Relaxed crystal structures

La2N (R-3m), relaxed in PBEsol:
{"group": "R-3m", "cell": {"a": 3.624, "c": 20.026}, "sites": [["La", "6c", 0, 0, 0.2637], ["N", "3a", 0, 0, 0]]}

LaNi2B2N (I4/mmm), relaxed in r2SCAN:
{"group": "I4/mmm", "cell": {"a": 3.669, "c": 10.101}, "sites": [["La", "2a", 0, 0, 0], ["Ni", "4d", 0, 0.5, 0.25], ["B", "4e", 0, 0, 0.3563], ["N", "2b", 0, 0, 0.5]]}
